Relaxed structures: amorphous W72Si28

A learned potential made each cell by melting and quenching, and DFT then relaxed it at 0 K.

A cell of the glass, with its volume free (28 Si and 72 W atoms), relaxed in r2SCAN:
100
Lattice="11.4989 0 0 0 11.4989 0 0 0 11.4989" pbc="T T T"
W 11.494 4.157 0.3
W 1.138 1.85 0.742
W 5.355 5.441 0.653
W 7.839 7.096 0.657
W 9.751 1.586 0.881
W 8.361 4.038 0.863
W 1.117 6.48 1.135
W 7.186 1.066 1.27
W 5.276 8.076 1.316
Si 2.882 8.731 1.277
Si 9.022 10.623 1.29
W 4.911 10.823 1.501
W 10.121 8.28 1.638
W 2.354 11.149 1.628
Si 3.939 1.691 1.823
W 3.23 4.155 1.896
W 9.885 5.706 2.245
W 6.011 3.207 2.318
W 11.368 11.315 2.315
Si 7.23 5.554 2.555
W 7.201 9.556 2.643
W 3.416 6.696 2.778
W 10.767 2.972 2.896
W 1.041 8.393 2.935
Si 8.344 2.841 3.076
W 1.835 2.402 3.311
W 0.745 5.275 3.431
W 8.93 0.466 3.538
W 4.002 9.485 3.636
W 6.063 0.427 3.791
W 8.287 7.478 3.907
Si 5.751 7.591 3.909
W 10.183 9.636 3.947
W 5.14 5.077 3.958
Si 4.243 2.692 4.175
Si 10.764 7.178 4.312
Si 1.47 10.276 4.354
W 0.262 0.914 4.672
W 3.387 0.278 4.796
W 6.779 3.244 4.967
W 9.542 4.954 4.991
Si 2.1 7.141 5.017
Si 7.859 10.044 5.014
W 2.645 4.689 5.194
Si 0.343 3.46 5.295
W 9.468 2.332 5.478
Si 7.195 5.704 5.551
Si 7.525 0.85 5.912
W 4.544 6.667 6.013
W 5.617 10.521 6.25
W 10.072 11.099 6.165
W 2.469 2.25 6.278
W 6.799 8.102 6.312
W 0.474 8.662 6.257
W 3.176 9.197 6.274
W 5.183 1.696 6.373
W 0.103 5.897 6.36
W 9.437 8.195 6.42
Si 4.917 4.18 6.569
W 1.53 11.147 6.885
Si 10.145 3.813 7.264
W 0.055 1.721 7.458
W 7.529 3.711 7.517
W 8.086 10.343 7.606
W 2.286 6.604 7.749
Si 2.499 4.162 7.903
Si 6.545 6.225 7.92
Si 9.068 1.315 7.99
W 9.142 5.919 8.014
W 3.809 11.344 8.117
W 4.617 8.173 8.296
W 6.566 0.933 8.385
W 11.055 7.664 8.63
Si 4.288 2.618 8.663
W 10.743 10.406 8.683
W 1.981 8.974 8.842
W 0.241 4.633 8.921
W 4.665 5.191 9.055
Si 6.02 10.062 9.087
W 7.908 8.106 9.159
Si 1.532 2.565 9.712
W 1.508 11.48 9.722
Si 9.552 4.125 9.912
W 10.658 1.855 9.96
W 7.326 5.177 10.111
Si 1.145 6.586 10.14
W 7.836 2.341 10.204
W 8.566 11.255 10.228
Si 5.868 7.348 10.389
Si 5.87 0.397 10.746
Si 9.713 8.959 10.722
W 3.875 9.938 10.702
W 3.463 1.293 10.75
W 2.711 4.513 10.807
W 3.405 7.152 10.851
W 10.139 6.398 10.952
W 5.431 3.061 11.068
Si 11.06 11.204 11.247
W 0.783 9.002 11.308
W 6.955 9.618 11.486

A cell of the glass, with its volume free (28 Si and 72 W atoms), relaxed in r2SCAN:
100
Lattice="11.5088 0 0 0 11.5088 0 0 0 11.5088" pbc="T T T"
W 0.236 6.293 0.199
W 6.765 4.67 0.515
W 10.492 0.88 0.587
W 1.105 10.802 0.614
W 4.527 6.388 0.663
W 7.197 7.4 0.662
W 8.534 2.776 0.844
W 11.114 3.716 0.956
W 9.241 9.687 0.996
Si 3.802 10.123 1.047
W 2.289 4.19 1.267
Si 9.763 7.305 1.4
W 6.61 10.027 1.598
W 3.523 0.983 1.706
Si 6.214 1.342 1.669
Si 2.303 6.92 1.664
W 4.857 3.606 1.9
W 0.427 8.616 2.074
W 8.959 5.172 2.334
W 1.089 1.665 2.424
W 4.759 8.249 2.547
W 8.297 0.516 2.836
Si 6.014 5.725 2.793
Si 10.093 2.355 2.855
W 0.274 6.114 2.857
W 11.026 11.095 3.036
W 7.7 7.628 3.122
W 7.313 3.256 3.257
W 2.072 10.278 3.262
Si 9.012 9.618 3.416
Si 4.567 10.75 3.435
Si 3.192 2.924 3.57
Si 0.948 3.934 3.641
W 3.242 5.594 3.568
W 5.375 1.562 4.053
Si 2.17 7.808 4.216
Si 9.911 6.497 4.379
W 6.589 9.898 4.62
W 2.878 0.732 4.791
W 11.18 8.63 4.788
W 0.107 1.767 4.859
W 5.15 4.338 4.898
W 7.845 5.284 4.909
W 5.696 7.221 4.854
W 9.152 2.5 5.204
Si 7.479 0.721 5.335
W 9.567 10.954 5.33
W 0.824 5.837 5.537
W 3.73 9.415 5.531
W 8.47 8.221 5.642
W 2.297 3.723 5.882
W 0.706 10.793 5.969
Si 10.025 4.803 6.068
W 3.61 6.535 6.258
W 5.445 0.047 6.524
Si 4.059 2.08 6.462
W 6.631 2.817 6.457
W 1.424 8.27 6.81
Si 1.361 1.489 6.92
Si 10.577 7.181 7.002
W 6.607 5.848 7.123
W 5.832 8.519 7.34
W 7.878 10.433 7.335
W 10.055 0.946 7.36
W 11.456 3.469 7.542
Si 8.83 3.135 7.646
W 4.516 4.218 7.566
W 2.956 11.172 7.573
W 10.393 9.579 7.842
Si 8.222 7.85 8.116
W 2.252 5.369 8.225
W 9.416 5.483 8.495
W 3.342 8.681 8.543
Si 4.577 6.543 8.743
W 7.477 1.064 8.816
Si 5.302 10.574 8.804
W 4.917 1.755 8.853
W 2.412 2.612 8.854
W 0.41 0.553 9.133
W 7.031 3.964 9.089
Si 1.143 9.701 9.114
W 0.568 7.164 9.2
Si 9.604 11.212 9.673
W 6.79 6.574 9.82
W 9.817 2.468 9.948
Si 0.097 4.378 9.903
W 7.567 9.629 9.958
W 2.986 11.226 10.234
W 4.484 4.448 10.276
W 9.383 7.709 10.341
Si 2.473 5.909 10.704
W 5.056 8.742 10.693
Si 6.351 2.446 10.905
W 5.446 0.067 11.061
Si 3.722 2.249 11.118
W 9.159 5.224 11.089
Si 11.362 8.841 11.14
W 1.252 2.001 11.218
W 2.385 8.439 11.203
W 7.978 0.395 11.436

A cell of the glass, with its volume free (28 Si and 72 W atoms), relaxed in r2SCAN:
100
Lattice="11.5187 0 0 0 11.5187 0 0 0 11.5187" pbc="T T T"
W 7.662 3.549 0.13
W 7.413 10.112 0.245
Si 10.125 2.624 0.293
Si 3.131 4.943 0.307
Si 6.037 7.756 0.431
Si 11.258 8.835 0.365
W 0.956 1.127 0.548
Si 8.309 0.858 0.694
W 10.157 5.814 0.817
W 4.604 9.794 0.764
W 5.659 1.107 1.011
Si 8.673 7.865 0.968
Si 3.152 2.475 1.199
W 0.564 3.754 1.3
W 7.269 5.813 1.372
W 1.373 6.463 1.501
W 5.169 3.976 1.905
W 3.034 0.074 2.05
W 9.414 10.065 1.952
W 4.244 6.583 2.12
W 0.461 10.673 2.272
W 10.205 1.276 2.445
Si 7.319 2.467 2.429
W 2.289 8.752 2.391
W 9.415 3.879 2.55
W 10.925 7.817 2.65
W 6.717 8.421 2.729
W 2.551 4.451 2.89
Si 4.496 9.624 3.181
W 7.669 0.019 3.267
W 1.113 1.994 3.293
Si 8.779 6.476 3.264
Si 5.227 0.297 3.442
Si 6.265 5.929 3.528
W 11.362 5.077 3.672
W 3.673 2.159 3.894
Si 5.999 3.191 4.233
W 1.861 6.759 4.261
Si 1.807 11.279 4.341
W 8.842 9.045 4.374
W 4.423 7.685 4.555
W 10.734 0.012 4.746
W 0.458 9.094 4.704
W 8.35 2.208 4.763
W 4.439 5.047 4.856
Si 8.956 4.742 5.094
W 6.261 9.715 5.145
W 10.956 2.792 5.225
W 10.315 7.015 5.257
W 7.224 6.893 5.509
W 2.019 4.002 5.609
W 5.939 1.109 5.683
W 3.818 10.602 5.717
W 8.28 11.072 6.066
W 1.685 1.433 6.2
Si 4.245 2.872 6.193
Si 2.55 8.543 6.174
W 6.787 4.113 6.449
Si 11.342 5.058 6.472
Si 2.918 6.268 6.595
W 10.141 9.32 6.94
W 1.046 10.488 6.928
W 4.945 8.022 7.105
W 10.398 0.754 7.236
W 9.483 3.472 7.326
W 0.555 7.477 7.321
W 7.598 8.702 7.367
W 9.08 6.104 7.545
W 7.669 1.574 7.609
W 5.749 10.859 7.748
Si 3.301 0.3 7.878
W 4.47 4.809 7.924
Si 6.555 6.317 8.139
Si 5.33 2.23 8.223
Si 0.254 2.786 8.209
W 2.874 2.733 8.305
W 1.447 5.158 8.424
W 3.007 9.443 8.73
W 8.442 10.851 8.986
W 7.223 3.994 9.09
Si 3.795 6.871 9.081
W 1.042 0.53 9.236
W 11.348 9.581 9.348
W 10.563 6.982 9.55
W 9.493 1.76 9.576
W 5.918 8.491 9.622
W 10.047 4.376 9.819
Si 1.503 7.636 9.761
Si 8.652 8.683 9.948
W 6.715 1.339 10.152
Si 5.464 10.801 10.238
W 8.008 6.303 10.328
W 1.624 3.12 10.49
W 4.602 3.143 10.574
W 3.399 0.671 10.674
Si 0.716 5.477 10.823
W 5.374 5.624 10.779
W 1.857 10.079 11.245
W 10.45 11.253 11.242
W 3.406 7.714 11.353

A cell of the glass, with its volume free (28 Si and 72 W atoms), relaxed in r2SCAN:
100
Lattice="11.5174 0 0 0 11.5174 0 0 0 11.5174" pbc="T T T"
W 8.461 10.081 0.266
Si 5.239 4.069 0.357
W 11.124 10.744 0.416
W 0.313 1.984 0.58
Si 2.312 3.512 0.648
W 6.446 0.308 0.917
W 9.696 3.565 0.861
W 1.602 6.556 0.934
Si 4.126 7.475 0.877
W 8.032 7.506 1.042
Si 3.949 0.776 1.128
W 10.218 6.033 1.727
Si 7.649 2.399 1.783
Si 0.779 8.877 1.753
W 1.766 11.31 1.772
W 7.283 4.913 1.935
W 4.347 9.897 1.88
W 3.755 5.22 2.073
W 9.839 9.006 2.238
W 9.454 0.569 2.267
W 5.151 2.517 2.408
W 0.72 4.402 2.45
W 7.155 9.708 2.797
W 5.874 7.218 2.876
W 2.937 7.768 2.969
W 0.641 1.95 3.187
Si 5.409 0.116 3.273
W 9.434 3.609 3.439
W 11.452 10.747 3.459
W 8.656 7.076 3.692
W 3.073 0.755 3.841
Si 5.567 4.532 3.81
W 7.524 1.07 3.933
W 0.221 7.749 3.857
W 3.154 3.489 4.092
Si 1.892 5.836 4.159
Si 2.142 9.754 4.159
Si 10.69 5.575 4.427
W 4.618 9.418 4.473
W 9.159 9.958 4.73
W 10.118 1.21 4.83
W 4.319 6.454 4.929
W 7.463 5.321 5.229
Si 6.751 10.612 5.233
W 0.363 3.593 5.424
Si 0.973 0.637 5.464
W 6.832 8.068 5.528
Si 6.931 2.806 5.624
W 5.032 1.165 5.653
Si 9.263 3.26 5.852
W 0.288 9.454 5.857
Si 9.636 7.672 5.959
Si 2.552 4.726 6.226
W 2.951 10.701 6.328
W 4.946 3.97 6.389
W 0.762 6.59 6.413
W 8.019 0.729 6.747
Si 4.221 8.409 6.695
W 2.415 2.21 6.753
Si 10.226 11.037 6.904
Si 5.838 6.2 7.015
W 10.137 5.233 7.053
W 11.016 2.065 7.408
W 8.128 9.488 7.45
W 5.531 10.484 7.374
Si 1.941 8.622 7.544
W 7.932 3.82 7.906
W 3.401 6.388 7.861
W 8.132 6.657 7.916
W 0.99 11.375 8.008
W 10.76 8.401 8.148
W 6.008 2.039 8.184
W 1.086 4.55 8.288
W 3.75 0.72 8.482
Si 3.67 3.548 8.505
W 5.905 8.15 8.671
Si 8.589 1.591 8.932
W 5.752 4.845 9.216
Si 10.499 6.143 9.285
W 9.659 10.578 9.373
W 1.363 7.151 9.542
W 10.264 3.347 9.64
W 1.708 2.5 9.73
W 6.801 11.328 9.731
Si 0.634 9.701 9.841
Si 4.433 10.203 9.813
Si 11.258 0.924 9.889
W 8.324 8.227 9.918
Si 3.912 7.555 10.029
W 3.223 5.06 10.512
W 2.224 0.061 10.644
W 4.522 2.108 10.623
W 7.251 3.01 10.664
W 8.633 5.448 10.787
W 0.252 4.897 11.069
W 9.105 1.175 11.264
W 6.007 6.37 11.339
W 10.767 7.945 11.278
W 2.429 9.061 11.447
W 5.972 9.072 11.513

A cell of the glass, with its volume free (28 Si and 72 W atoms), relaxed in r2SCAN:
100
Lattice="11.5007 0 0 0 11.5007 0 0 0 11.5007" pbc="T T T"
W 8.902 4.396 0.558
W 1.553 5.822 0.681
W 4.373 6.002 0.666
W 9.974 7.4 0.957
W 1.629 8.36 0.951
W 4.172 9.23 0.983
W 11.307 0.626 1.074
W 6.042 3.388 1.053
W 7.222 6.25 1.28
W 8.9 10.287 1.428
Si 11.037 4.98 1.638
Si 2.618 11.343 1.643
W 8.129 1.512 1.889
W 6.956 8.788 1.867
W 4.152 2.018 2.22
Si 3.124 4.4 2.205
W 1.538 2.368 2.269
W 11.424 9.747 2.269
Si 5.675 11.349 2.316
W 10.301 2.858 2.713
Si 5.259 7.193 2.68
Si 0.268 7.097 2.791
Si 7.847 3.884 2.929
Si 9.937 0.273 3.215
W 2.888 6.815 3.206
W 5.389 4.758 3.336
W 9.494 5.736 3.427
W 2.393 9.567 3.396
Si 0.902 0.099 3.547
W 0.915 4.629 3.719
W 9.542 8.51 3.67
W 4.895 9.339 3.882
W 6.187 2.131 3.969
W 7.698 10.691 4.003
W 3.261 0.575 4.31
W 7.208 7.42 4.305
W 3.232 3.261 4.635
Si 0.357 9.073 4.733
W 0.404 2.066 4.845
W 8.835 1.821 4.897
Si 5.602 11.431 5.026
W 7.423 4.799 5.281
W 0.325 6.598 5.327
Si 2.654 5.609 5.436
W 4.969 6.59 5.43
W 10.374 10.999 5.536
W 10.148 4.039 5.617
W 2.705 8.342 5.766
Si 5.201 4.032 5.981
W 9.353 6.68 6.029
Si 6.104 9.083 6.026
W 1.557 10.88 6.231
W 8.596 9.135 6.273
Si 2.255 1.809 6.523
W 7.591 0.056 6.681
W 4.775 1.654 6.66
W 1.033 4.086 6.725
W 4.248 10.426 6.894
W 7.131 2.648 7.014
Si 7.058 7.161 7.034
W 0 8.552 7.128
W 11.314 1.442 7.347
Si 8.564 4.748 7.661
W 2.217 6.673 7.688
W 3.406 3.672 7.881
W 10.908 5.9 7.992
W 4.698 7.864 7.978
W 6.073 5.241 8.093
Si 2.188 9.377 8.298
Si 9.006 1.388 8.359
Si 9.348 7.943 8.422
W 9.94 10.465 8.429
W 6.933 9.636 8.553
Si 5.664 0.397 8.717
W 2.765 0.613 8.712
Si 1.394 2.662 9.009
W 10.443 3.52 9.047
W 5.221 2.721 9.494
Si 4.081 5.588 9.521
W 7.837 3.194 9.639
W 1.51 5.072 9.568
W 4.381 9.945 9.683
W 0.443 7.897 9.754
W 11.392 0.771 9.888
W 8.477 6.028 9.953
W 3.022 7.718 10.295
W 5.9 7.593 10.498
W 8.701 0.044 10.604
Si 6.283 5.012 10.655
Si 10.837 5.671 10.704
W 8.383 8.598 10.659
W 1.925 10.406 10.752
Si 6.747 1.442 11.137
W 10.821 9.737 11.076
W 3.301 3.556 11.184
Si 1.97 1.403 11.278
Si 9.608 2.186 11.318
W 6.416 10.392 11.346
W 4.399 0.686 11.423
W 0.331 3.304 11.378

A cell of the glass, with its volume free (28 Si and 72 W atoms), relaxed in r2SCAN:
100
Lattice="11.5193 0 0 0 11.5193 0 0 0 11.5193" pbc="T T T"
Si 5.83 1.255 0.028
W 3.382 1.911 0.063
W 11.405 8.639 0.348
W 4.364 10.706 0.347
W 8.52 1.935 0.533
W 6.722 8.556 0.545
Si 1.537 10.866 0.459
Si 6.871 5.845 0.649
W 10.339 11.303 0.725
W 1.759 6.497 0.802
W 6.228 3.393 0.952
W 3.42 4.315 1.455
W 4.725 6.494 1.625
W 8.742 4.512 1.688
Si 10.36 6.576 1.791
W 2.481 8.901 1.795
W 7.291 10.86 2.004
Si 1.862 2.436 2.196
W 10.443 2.569 2.249
W 4.485 1.942 2.441
W 9.201 8.978 2.379
Si 0.171 9.934 2.46
W 0.749 4.842 2.559
W 5.031 8.988 2.678
W 7.512 6.838 2.81
Si 3.362 11.048 2.797
Si 9.469 0.208 2.964
W 7.425 1.929 3.09
W 0.42 0.623 3.326
W 6.04 4.522 3.279
Si 2.642 6.48 3.271
W 0.473 7.683 3.362
W 3.147 4.135 4.108
W 5.629 11.265 4.055
W 9.432 4.436 4.267
W 0.506 3.071 4.39
W 4.818 6.781 4.446
W 9.637 7.182 4.385
W 2.739 1.228 4.543
W 6.936 8.639 4.584
W 10.767 9.987 4.826
W 8.23 10.793 4.865
W 9.471 1.81 4.99
W 5.028 2.408 4.958
Si 1.788 10.521 5.128
Si 7.291 3.393 5.158
W 2.236 8.101 5.33
Si 4.508 9.153 5.278
W 0.61 5.606 5.481
W 7.341 5.951 5.558
Si 5.133 4.739 5.798
W 0.219 0.897 6.018
Si 11.187 7.982 6.318
Si 4.637 0.417 6.425
Si 9.755 5.81 6.449
W 7.104 1.184 6.452
W 2.177 3.114 6.582
W 8.639 8.209 6.68
W 10.883 3.549 6.832
W 3.099 5.765 6.825
W 6.331 10.107 6.846
W 5.753 7.591 7.125
Si 2.408 0.64 7.255
W 8.232 3.861 7.368
Si 9.404 1.529 7.549
W 0.908 10.021 7.522
W 5.151 2.902 7.577
W 3.544 9.845 7.555
W 9.873 10.541 7.584
W 1.365 7.263 7.977
Si 7.602 6.189 8.202
Si 5.047 5.323 8.302
Si 7.643 11.262 8.532
W 0.301 1.406 8.554
W 1.017 4.53 8.644
Si 3.807 7.579 8.666
W 10.048 5.84 8.862
W 5.051 0.67 9.073
W 2.762 2.575 9.105
W 10.605 8.444 9.166
W 7.772 8.734 9.154
W 7.355 2.172 9.37
W 10.017 3.069 9.492
W 5.244 9.522 9.636
W 2.541 11.414 9.722
Si 9.585 0.638 9.944
Si 0.04 10.669 9.923
W 3.115 5.716 10.078
W 5.946 6.787 10.083
W 5 3.697 10.192
W 2.024 8.84 10.17
W 7.943 4.553 10.315
Si 0.431 6.576 10.281
W 7.324 11.042 10.9
W 0.366 1.668 11.216
Si 1.674 3.882 11.225
W 8.978 6.906 11.231
Si 9.081 9.376 11.242
Si 4.061 8.083 11.423
W 10.774 4.508 11.488
